Relaxed structures: Pnma YAlO3(001) on Pm-3m BaSnO3(110)

2 cells of YAlO3(001) on 3 of BaSnO3(110), with [010] along [1-11]; the film is strained by −2.9% and −4.9% in the plane and +2.6% along its normal. The learned potential PET-MAD placed the film on the substrate, for up to three pairs of terminations. DFT then relaxed up to 6 Å on each side of the interface, with the rest of the substrate held and the rest of the film rigid, and the same atoms of each slab alone.

The interface (28 Al, 21 Ba, 147 O, 21 Sn and 28 Y atoms), relaxed in r2SCAN+rVV10:
245
Lattice="4.1233 5.8312 0 -8.2465 5.8312 0 0 0 51.84" pbc="T T F"
O -6.184 4.471 6.51
O -2.061 4.47 6.51
O 2.063 4.471 6.51
Ba -4.122 5.684 7.518
Ba 0.001 5.684 7.518
Ba -4.122 11.515 7.518
O 0.001 2.621 7.662
O -4.122 8.452 7.662
O 0.001 8.452 7.662
Sn -2.06 2.974 7.759
Sn 2.063 2.974 7.759
Sn -2.06 8.805 7.759
O -6.185 7.136 8.958
O -2.061 7.136 8.958
O 2.062 7.136 8.958
O -2.065 4.23 9.33
O 2.058 4.23 9.33
O -2.065 10.061 9.33
O -0.001 0.017 10.589
Ba -0.002 2.889 10.64
Sn -6.185 5.826 10.593
O -4.124 5.848 10.589
Sn -2.062 5.826 10.593
O -0.001 5.848 10.589
Sn 2.061 5.826 10.593
Ba -4.126 8.72 10.64
Ba -0.003 8.72 10.64
O -2.062 1.458 12.062
O -6.185 4.373 12.062
O -2.062 4.373 12.062
O 2.062 4.373 12.062
O -6.185 7.289 12.062
O -2.062 7.289 12.062
Ba 0 0 13.52
O -4.123 2.916 13.52
Sn -2.062 2.916 13.52
O 0 2.916 13.52
Sn 2.062 2.916 13.52
Ba -4.123 5.831 13.52
Ba 0 5.831 13.52
O -4.123 8.747 13.52
Sn -2.062 8.747 13.52
O -2.062 1.458 14.978
O -6.185 4.373 14.978
O -2.062 4.373 14.978
O 2.062 4.373 14.978
O -6.185 7.289 14.978
O -2.062 7.289 14.978
O 0 0 16.436
Ba -4.123 2.916 16.436
Ba 0 2.916 16.436
Sn -6.185 5.831 16.436
O -4.123 5.831 16.436
Sn -2.062 5.831 16.436
O 0 5.831 16.436
Sn 2.062 5.831 16.436
Ba -4.123 8.747 16.436
O -2.062 1.458 17.893
O -6.185 4.373 17.893
O -2.062 4.373 17.893
O 2.062 4.373 17.893
O -6.185 7.289 17.893
O -2.062 7.289 17.893
Ba 0 0 19.351
O -4.123 2.916 19.351
Sn -2.062 2.916 19.351
O 0 2.916 19.351
Sn 2.062 2.916 19.351
Ba -4.123 5.831 19.351
Ba 0 5.831 19.351
O -4.123 8.747 19.351
Sn -2.062 8.747 19.351
O -2.062 1.458 20.809
O -6.185 4.373 20.809
O -2.062 4.373 20.809
O 2.062 4.373 20.809
O -6.185 7.289 20.809
O -2.062 7.289 20.809
O -0.012 0.014 22.223
O -4.112 5.838 22.218
O 0.006 5.845 22.217
Ba 0.046 2.895 22.265
Sn -6.195 5.822 22.255
Sn -2.065 5.847 22.254
Sn 2.075 5.82 22.26
Ba -4.138 8.741 22.297
Ba -0.025 8.755 22.252
O -2.063 10.098 23.583
O 2.059 4.36 23.729
O -6.22 7.261 23.742
O -2.046 4.434 23.77
O -2.018 7.223 23.822
O 2.074 7.249 23.821
Ba 0.048 5.815 25.009
O 0.007 2.905 25.088
Sn -2.044 2.981 25.142
Ba -4.282 5.794 25.067
O -4.149 8.583 25.108
O 0.057 8.704 25.083
Ba -8.202 5.81 25.154
Sn -2.086 8.731 25.226
Sn -6.169 8.743 25.292
O -6.345 4.558 26.267
O 2.223 4.45 26.659
O -6.182 7.332 26.784
O -1.716 3.576 27.08
O -2.216 7.807 27.093
O 0.355 6.328 27.387
O -4.079 5.513 27.505
O -0.302 0.424 27.753
O -4.059 2.983 28.163
Y -5.852 4.301 28.317
Al 3.052 4.605 28.285
Al -0.922 7.297 28.343
Y -4.18 7.487 28.264
Al -3.006 4.439 28.422
Y 0.016 4.463 28.446
Al -7.161 7.284 28.354
Y -2.138 1.58 28.495
O 1.983 3.054 28.762
O -1.822 5.77 28.786
O -3.82 9.749 29.209
O -6.211 6.254 29.444
O -2.06 3.425 29.67
O -0.016 1.962 29.82
O 2.313 5.39 29.764
O 0.243 6.877 29.815
O -1.834 8.219 29.827
O -4.038 4.885 30.022
O -4.142 7.404 30.538
O 0.093 4.42 30.659
Y -4.021 2.931 31.017
Y 1.94 3.083 31.03
Y -8.139 5.863 31.018
Al -5.142 5.926 31.019
Y -2.147 6.008 31.009
Al -3.094 8.831 30.993
Al -1.012 3.013 31.092
Al 1.032 5.932 31.114
O -6.269 4.51 31.412
O -2.022 1.542 31.506
O -6.18 6.992 32.149
O -4.436 9.458 32.118
O -2.013 4.091 32.225
O -0.295 6.47 32.28
O 1.777 5.025 32.542
O -2.378 7.965 32.521
O 0.064 2.629 32.555
O -4.12 5.567 32.583
O -0.052 0.139 33.264
O -4.176 3.055 33.264
Y -1.903 1.448 33.722
Al 1.042 1.551 33.7
Y -6.026 4.363 33.722
Al -3.081 4.467 33.7
Al 3.104 4.467 33.7
Y -0.135 4.571 33.683
Al -1.019 7.383 33.7
Y -4.258 7.486 33.683
O -1.986 5.879 34.137
O -6.109 8.794 34.137
O -2.068 3.38 34.833
O -6.191 6.296 34.833
O 0.34 6.793 34.836
O -3.783 9.708 34.836
O -0.005 1.923 35.221
O -4.129 4.838 35.221
O 2.402 5.333 35.219
O -1.721 8.249 35.219
O 0.074 4.422 35.918
O -4.049 7.337 35.918
Y -3.965 2.907 36.334
Y -8.088 5.822 36.334
Al -1.02 3.01 36.354
Y 1.926 3.114 36.372
Al -5.143 5.925 36.354
Al 1.042 5.925 36.354
Y -2.197 6.029 36.372
Al -3.082 8.841 36.354
O -2.114 1.597 36.79
O -6.237 4.513 36.79
O -2.033 4.096 37.485
O -0.317 6.516 37.487
O -6.156 7.012 37.485
O -4.44 9.431 37.487
O 0.028 2.638 37.874
O 1.744 5.058 37.872
O -4.095 5.554 37.874
O -2.38 7.973 37.872
O -0.052 0.139 38.569
O -4.176 3.055 38.569
Y -1.903 1.448 39.026
Al 1.042 1.551 39.004
Y -6.026 4.363 39.026
Al -3.081 4.467 39.004
Al 3.104 4.467 39.005
Y -0.135 4.571 38.987
Al -1.019 7.383 39.005
Y -4.258 7.486 38.987
O -1.986 5.879 39.441
O -6.109 8.794 39.441
O -2.024 3.374 40.096
O -6.147 6.289 40.096
O 0.258 6.842 40.248
O -3.865 9.757 40.248
O 2.358 5.42 40.4
O -1.765 8.335 40.4
O 0.042 1.908 40.565
O -4.081 4.824 40.565
O 0.054 4.433 41.24
O -4.07 7.349 41.24
Y -4.048 2.911 41.724
Al -0.999 2.995 41.657
Y 2.025 3.049 41.661
Y -8.171 5.826 41.724
Al -5.122 5.91 41.657
Al 1.069 5.909 41.656
Y -2.098 5.965 41.661
Al -3.054 8.824 41.656
O -2.088 1.585 42.066
O -6.211 4.501 42.066
O -2.08 4.035 42.717
O -6.204 6.951 42.717
O 1.993 4.928 42.853
O -2.13 7.844 42.853
O -0.103 6.432 43.099
O -4.226 9.348 43.099
O 0.042 2.561 43.29
O -4.081 5.476 43.29
O 0.023 0.083 44.225
O -4.1 2.999 44.225
Y -2.008 1.579 44.311
Al -2.87 4.421 44.307
Y -6.131 4.495 44.311
Al 2.888 4.558 44.339
Al -6.993 7.337 44.307
Al -1.235 7.474 44.339
Y 0.005 4.532 44.472
Y -4.118 7.448 44.472
O -1.987 5.924 44.823
O -6.11 8.839 44.823
O -1.713 3.422 45.323
O -5.837 6.337 45.323
O 1.72 5.576 45.358
O -2.403 8.492 45.358

The strained slab of Pnma YAlO3(001) alone (28 Al, 84 O and 28 Y atoms), relaxed in r2SCAN+rVV10:
140
Lattice="4.1233 5.8312 0 -8.2465 5.8312 0 0 0 32" pbc="T T F"
O -0.313 2.594 7.028
O -4.436 5.51 7.028
O 0.366 6.281 6.996
O -3.758 9.197 6.996
O -0.04 0.093 7.53
O -4.163 3.008 7.53
Y -2.037 1.492 7.866
Y -6.161 4.407 7.866
Al 0.835 1.599 8.043
Y -0.018 4.442 8.03
Al -3.288 4.515 8.043
Al -0.797 7.29 8.014
Y -4.142 7.358 8.03
Al -4.92 10.206 8.014
O 2.071 3.014 8.125
O -2.052 5.93 8.125
O -2.079 3.457 9.061
O -6.203 6.372 9.061
O 2.179 5.412 9.227
O -1.945 8.328 9.227
O 0.09 6.926 9.505
O -4.033 9.841 9.505
O 0.046 1.985 9.628
O -4.077 4.901 9.628
O 0.046 4.437 10.275
O -4.077 7.352 10.275
Y 2.019 3.104 10.626
Y -2.104 6.019 10.626
Y -4.061 2.974 10.694
Al -1.033 3.022 10.691
Y -8.184 5.889 10.693
Al -5.156 5.937 10.691
Al 1.02 5.938 10.692
Al -3.103 8.853 10.692
O -2.075 1.573 11.103
O -6.199 4.489 11.103
O -2.073 4.1 11.783
O -6.197 7.015 11.783
O -0.262 6.422 11.954
O -4.386 9.337 11.954
O 1.84 4.999 12.088
O -2.284 7.915 12.088
O 0.003 2.64 12.242
O -4.12 5.556 12.242
O -0.044 0.134 12.912
O -4.167 3.05 12.912
Al 1.051 1.546 13.348
Al -3.072 4.462 13.348
Al 3.112 4.462 13.348
Y -0.126 4.566 13.331
Al -1.011 7.377 13.348
Y -4.25 7.481 13.331
Y -1.894 1.443 13.37
Y -6.017 4.358 13.37
O -1.977 5.874 13.785
O -6.101 8.789 13.785
O -2.06 3.375 14.481
O -6.183 6.29 14.481
O 0.348 6.787 14.484
O -3.775 9.703 14.484
O 0.003 1.917 14.869
O -4.12 4.833 14.869
O 2.41 5.328 14.867
O -1.713 8.244 14.867
O 0.083 4.417 15.566
O -4.04 7.332 15.566
Y -3.956 2.901 15.982
Al -1.011 3.004 16.002
Y 1.935 3.109 16.02
Y -8.079 5.817 15.982
Al -5.135 5.92 16.002
Al 1.05 5.92 16.002
Y -2.188 6.024 16.02
Al -3.073 8.835 16.002
O -2.105 1.592 16.438
O -6.229 4.508 16.438
O -2.025 4.091 17.133
O -0.309 6.511 17.135
O -6.148 7.006 17.133
O -4.432 9.426 17.135
O 0.037 2.633 17.522
O 1.752 5.052 17.52
O -4.086 5.549 17.522
O -2.371 7.968 17.52
O -0.044 0.134 18.217
O -4.167 3.05 18.217
Y -0.126 4.566 18.635
Y -4.25 7.481 18.635
Y -1.894 1.443 18.674
Al 1.051 1.546 18.652
Y -6.017 4.358 18.674
Al -3.072 4.462 18.652
Al 3.112 4.462 18.653
Al -1.011 7.377 18.653
O -1.977 5.874 19.089
O -6.101 8.789 19.089
O -2.015 3.369 19.744
O -6.138 6.284 19.744
O 0.267 6.837 19.896
O -3.856 9.752 19.896
O 2.367 5.415 20.048
O -1.757 8.33 20.048
O 0.051 1.903 20.213
O -4.073 4.819 20.213
O 0.062 4.428 20.888
O -4.061 7.344 20.888
Al -0.99 2.99 21.305
Y 2.034 3.044 21.309
Al -5.114 5.905 21.305
Al 1.078 5.904 21.304
Y -2.089 5.96 21.309
Al -3.046 8.819 21.304
Y -4.039 2.906 21.372
Y -8.163 5.821 21.372
O -2.079 1.58 21.714
O -6.202 4.496 21.714
O -2.072 4.03 22.365
O -6.195 6.946 22.365
O 2.002 4.923 22.501
O -2.122 7.838 22.501
O -0.094 6.427 22.747
O -4.218 9.343 22.747
O 0.05 2.556 22.938
O -4.073 5.471 22.938
O 0.032 0.078 23.873
O -4.091 2.994 23.873
Y -1.999 1.574 23.959
Al -2.862 4.416 23.955
Y -6.122 4.49 23.959
Al 2.897 4.553 23.987
Al -6.985 7.332 23.955
Al -1.226 7.469 23.987
Y 0.013 4.527 24.12
Y -4.11 7.443 24.12
O -1.978 5.918 24.471
O -6.102 8.834 24.471
O -1.705 3.417 24.971
O 1.729 5.571 25.006
O -5.828 6.332 24.971
O -2.395 8.487 25.006

The interface (28 Al, 21 Ba, 147 O, 21 Sn and 28 Y atoms), relaxed in r2SCAN+rVV10:
245
Lattice="4.1233 5.8312 0 -8.2465 5.8312 0 0 0 51.84" pbc="T T F"
O -6.184 4.471 6.512
O -2.061 4.47 6.512
O 2.063 4.471 6.512
Ba -4.122 5.684 7.521
Ba 0.001 5.684 7.521
Ba -4.122 11.515 7.521
O 0.001 2.621 7.664
O -4.122 8.452 7.664
O 0.001 8.452 7.664
Sn -2.06 2.974 7.761
Sn 2.063 2.974 7.761
Sn -2.06 8.805 7.761
O -6.185 7.136 8.96
O -2.061 7.136 8.96
O 2.062 7.136 8.96
O -2.065 4.23 9.332
O 2.058 4.23 9.332
O -2.065 10.061 9.332
O -0.001 0.017 10.591
Ba -0.002 2.889 10.642
Sn -6.185 5.826 10.595
O -4.124 5.848 10.591
Sn -2.062 5.826 10.595
O -0.001 5.848 10.591
Sn 2.061 5.826 10.595
Ba -4.126 8.72 10.642
Ba -0.003 8.72 10.642
O -2.062 1.458 12.064
O -6.185 4.373 12.064
O -2.062 4.373 12.064
O 2.062 4.373 12.064
O -6.185 7.289 12.064
O -2.062 7.289 12.064
Ba 0 0 13.522
O -4.123 2.916 13.522
Sn -2.062 2.916 13.522
O 0 2.916 13.522
Sn 2.062 2.916 13.522
Ba -4.123 5.831 13.522
Ba 0 5.831 13.522
O -4.123 8.747 13.522
Sn -2.062 8.747 13.522
O -2.062 1.458 14.98
O -6.185 4.373 14.98
O -2.062 4.373 14.98
O 2.062 4.373 14.98
O -6.185 7.289 14.98
O -2.062 7.289 14.98
O 0 0 16.438
Ba -4.123 2.916 16.438
Ba 0 2.916 16.438
Sn -6.185 5.831 16.438
O -4.123 5.831 16.438
Sn -2.062 5.831 16.438
O 0 5.831 16.438
Sn 2.062 5.831 16.438
Ba -4.123 8.747 16.438
O -2.062 1.458 17.896
O -6.185 4.373 17.896
O -2.062 4.373 17.896
O 2.062 4.373 17.896
O -6.185 7.289 17.896
O -2.062 7.289 17.896
Ba 0 0 19.353
O -4.123 2.916 19.353
Sn -2.062 2.916 19.353
O 0 2.916 19.353
Sn 2.062 2.916 19.353
Ba -4.123 5.831 19.353
Ba 0 5.831 19.353
O -4.123 8.747 19.353
Sn -2.062 8.747 19.353
O -2.062 1.458 20.811
O -6.185 4.373 20.811
O -2.062 4.373 20.811
O 2.062 4.373 20.811
O -6.185 7.289 20.811
O -2.062 7.289 20.811
O -0.004 0.04 22.238
Ba 0.046 2.921 22.166
O -0.017 5.848 22.21
Sn -6.196 5.83 22.27
O -4.1 5.818 22.262
Sn -2.047 5.85 22.264
Sn 2.05 5.806 22.275
Ba -4.13 8.741 22.301
Ba -0.014 8.742 22.263
O 2.117 4.228 23.545
O -2.067 10.192 23.727
O -2.013 4.48 23.802
O -6.095 7.172 23.814
O 1.868 7.134 23.866
O -2.023 7.288 23.877
O -0.025 2.601 24.677
O -4.032 3.081 25.028
Sn -1.982 2.915 25.066
Ba -4.172 5.868 25.076
O -4.119 8.613 25.099
Ba -4.189 11.506 25.13
Sn 1.956 2.88 25.185
Ba -0.135 5.868 25.263
Sn -2.022 8.838 25.273
O 1.696 4.544 26.178
O -2.256 10.199 26.736
O -1.244 3.2 26.901
O -6.706 7.728 27.031
O -3.068 5.327 27.389
O -0.894 8.035 27.357
O 3.492 5.523 27.594
O -0.345 5.638 27.932
O -4.403 8.582 27.982
Al -1.672 4.352 28.315
Y 1.69 4.371 28.327
Y -0.381 1.604 28.41
Y -4.748 4.231 28.404
Al -3.584 10.208 28.375
Al -5.628 7.347 28.479
Y -2.547 7.154 28.606
Al 0.323 7.21 28.55
O -2.823 2.896 28.777
O -6.564 5.803 28.799
O -0.34 3.684 29.545
O 1.533 6.259 29.566
O -2.545 9.184 29.599
O -4.432 6.678 29.711
O -6.455 8.236 29.799
O -2.281 5.219 29.938
O -0.635 7.549 30.022
O -4.622 10.515 29.999
O -0.406 1.34 30.651
O -4.559 4.248 30.689
Y -2.701 2.942 31.06
Al 0.498 2.865 31.072
Y -0.405 5.624 31.101
Y -6.797 5.821 31.057
Al -3.629 5.768 31.131
Al 2.593 5.784 31.076
Y -4.55 8.629 31.091
Al -1.561 8.701 31.141
O 1.474 4.365 31.498
O -2.685 7.301 31.536
O -0.841 3.438 32.23
O 1.574 6.865 32.223
O -4.97 6.319 32.282
O -2.559 9.779 32.251
O 1.25 1.992 32.568
O -2.879 4.901 32.608
O 3.615 5.394 32.628
O -0.501 8.307 32.631
O -0.575 5.817 33.319
O -4.699 8.732 33.319
Y -0.658 1.501 33.737
Y -4.781 4.417 33.737
Y 1.698 4.21 33.776
Al -1.542 4.313 33.755
Y -2.426 7.125 33.776
Al -5.666 7.229 33.755
Al 0.519 7.229 33.754
Al -3.604 10.144 33.754
O -2.509 2.809 34.191
O -6.632 5.725 34.191
O -0.183 3.723 34.89
O 1.532 6.142 34.887
O -4.306 6.639 34.89
O -2.591 9.057 34.887
O -2.245 5.18 35.273
O -0.528 7.6 35.275
O -6.368 8.095 35.273
O -4.652 10.516 35.275
O -0.449 1.352 35.972
O -4.572 4.268 35.972
Al 0.519 2.856 36.408
Y -2.72 2.96 36.426
Y -0.364 5.668 36.388
Al -3.605 5.771 36.408
Al 2.58 5.771 36.408
Y -6.843 5.875 36.426
Y -4.488 8.584 36.388
Al -1.543 8.687 36.408
O 1.486 4.359 36.844
O -2.637 7.274 36.844
O -0.84 3.446 37.541
O -4.963 6.362 37.541
O 1.567 6.858 37.539
O -2.556 9.773 37.539
O 1.22 1.988 37.926
O -2.903 4.904 37.926
O 3.628 5.4 37.928
O -0.495 8.316 37.928
O -0.575 5.817 38.623
O -4.699 8.732 38.623
Y -0.658 1.501 39.041
Y -4.781 4.417 39.041
Y 1.698 4.21 39.08
Al -1.542 4.313 39.059
Y -2.426 7.125 39.08
Al -5.666 7.229 39.059
Al 0.519 7.229 39.059
Al -3.604 10.144 39.059
O -2.509 2.809 39.495
O -6.632 5.725 39.495
O -0.186 3.713 40.189
O 1.54 6.149 40.186
O -4.309 6.629 40.189
O -2.583 9.065 40.186
O -2.231 5.2 40.57
O -0.544 7.58 40.572
O -6.354 8.115 40.57
O -4.667 10.496 40.572
O -0.421 1.333 41.281
O -4.544 4.249 41.281
Al 0.53 2.849 41.712
Y -2.705 2.95 41.708
Al -3.594 5.764 41.712
Al 2.59 5.763 41.712
Y -6.828 5.865 41.708
Al -1.533 8.679 41.712
Y -0.416 5.702 41.771
Y -4.539 8.618 41.771
O 1.446 4.386 42.156
O -2.677 7.302 42.156
O -0.829 3.435 42.81
O -4.953 6.351 42.81
O 1.579 6.848 42.805
O -2.545 9.764 42.805
O 1.343 2.005 43.212
O -2.78 4.92 43.212
O 3.654 5.281 43.215
O -0.469 8.197 43.215
O -0.629 5.855 44.329
Al 0.703 7.205 44.349
O -4.752 8.771 44.329
Al -3.421 10.12 44.349
Al -1.455 4.151 44.35
Y 1.606 4.279 44.391
Al -5.578 7.066 44.35
Y -2.518 7.195 44.391
Y -0.488 1.386 44.504
Y -4.612 4.302 44.504
O -2.778 3.003 44.938
O -6.902 5.918 44.938
O -0.112 3.382 45.329
O 1.877 6.198 45.327
O -4.236 6.297 45.329
O -2.246 9.113 45.327

The strained slab of Pnma YAlO3(001) alone (28 Al, 84 O and 28 Y atoms), relaxed in r2SCAN+rVV10:
140
Lattice="4.1233 5.8312 0 -8.2465 5.8312 0 0 0 32" pbc="T T F"
O 1.188 2.313 7.075
O -2.935 5.229 7.075
O 3.327 5.338 7.075
O -0.797 8.253 7.075
O -0.283 5.622 7.456
O -4.407 8.538 7.456
Y 1.545 4.329 7.844
Y -2.578 7.245 7.844
Y -0.535 1.426 8.008
Y -4.658 4.342 8.008
O -2.427 2.765 8.082
Al -1.602 4.471 8.057
O -6.55 5.68 8.082
Al 0.362 7.249 8.057
Al -5.726 7.387 8.057
Al -3.761 10.165 8.057
O -0.262 3.7 9.175
O 1.536 6.242 9.175
O -4.385 6.615 9.176
O -2.587 9.158 9.175
O -2.226 5.167 9.599
O -0.501 7.605 9.6
O -6.349 8.083 9.599
O -4.624 10.521 9.6
O -0.39 1.324 10.245
O -4.513 4.24 10.245
Y -2.64 2.915 10.635
Y -6.763 5.831 10.636
Al 0.542 2.853 10.687
Y -0.348 5.668 10.701
Al -3.581 5.769 10.687
Al 2.602 5.767 10.687
Y -4.472 8.584 10.701
Al -1.521 8.683 10.687
O 1.499 4.362 11.12
O -2.625 7.278 11.12
O -0.819 3.421 11.829
O -4.943 6.337 11.829
O 1.612 6.862 11.828
O -2.511 9.777 11.828
O 1.257 1.983 12.209
O -2.866 4.899 12.209
O 3.659 5.383 12.21
O -0.464 8.299 12.21
O -0.544 5.806 12.912
O -4.667 8.722 12.912
Y -0.626 1.491 13.33
Al -1.511 4.303 13.348
Y -4.75 4.407 13.33
Al -5.634 7.218 13.348
Al 0.551 7.218 13.347
Al -3.572 10.134 13.347
Y 1.729 4.199 13.369
Y -2.394 7.115 13.369
O -2.477 2.799 13.784
O -6.601 5.715 13.784
O -0.151 3.713 14.483
O 1.564 6.131 14.48
O -4.275 6.628 14.483
O -2.559 9.047 14.48
O -2.213 5.169 14.866
O -0.497 7.59 14.868
O -6.336 8.085 14.866
O -4.62 10.505 14.868
O -0.417 1.342 15.565
O -4.54 4.258 15.565
Al 0.55 2.845 16.002
Y -2.688 2.95 16.02
Y -0.333 5.658 15.981
Al -3.573 5.761 16.002
Al 2.612 5.761 16.002
Y -6.811 5.865 16.02
Y -4.456 8.574 15.981
Al -1.511 8.677 16.002
O 1.518 4.349 16.437
O -2.605 7.264 16.437
O -0.808 3.436 17.134
O -4.932 6.351 17.134
O 1.599 6.847 17.132
O -2.525 9.763 17.132
O 1.252 1.978 17.519
O -2.871 4.893 17.519
O 3.66 5.39 17.521
O -0.463 8.305 17.521
O -0.544 5.806 18.216
O -4.667 8.722 18.216
Y -0.626 1.491 18.634
Y -4.75 4.407 18.634
Y 1.729 4.199 18.673
Al -1.511 4.303 18.652
Y -2.394 7.115 18.673
Al -5.634 7.218 18.652
Al 0.551 7.218 18.652
Al -3.572 10.134 18.652
O -2.477 2.799 19.088
O -6.601 5.715 19.088
O -0.154 3.703 19.782
O 1.572 6.139 19.779
O -4.277 6.619 19.782
O -2.552 9.055 19.779
O -2.199 5.189 20.163
O -0.512 7.57 20.165
O -6.322 8.105 20.163
O -4.635 10.486 20.165
O -0.389 1.323 20.874
O -4.512 4.238 20.874
Al 0.561 2.838 21.306
Y -2.673 2.939 21.301
Al -3.562 5.754 21.306
Al 2.622 5.753 21.305
Y -6.796 5.855 21.301
Al -1.501 8.668 21.305
Y -0.384 5.692 21.365
Y -4.507 8.608 21.365
O 1.478 4.376 21.749
O -2.645 7.292 21.749
O -0.797 3.425 22.403
O -4.921 6.34 22.403
O 1.611 6.838 22.398
O -2.513 9.753 22.398
O 1.375 1.994 22.806
O -2.748 4.91 22.806
O 3.686 5.271 22.809
O -0.437 8.186 22.809
Al -1.423 4.14 23.943
O -0.597 5.845 23.922
Al -5.546 7.056 23.943
Al 0.735 7.194 23.942
O -4.721 8.761 23.922
Al -3.389 10.11 23.942
Y 1.637 4.269 23.985
Y -2.486 7.184 23.985
Y -0.456 1.376 24.097
Y -4.58 4.291 24.097
O -2.746 2.993 24.531
O -6.87 5.908 24.531
O -0.081 3.371 24.922
O 1.909 6.187 24.921
O -4.204 6.287 24.922
O -2.215 9.103 24.921
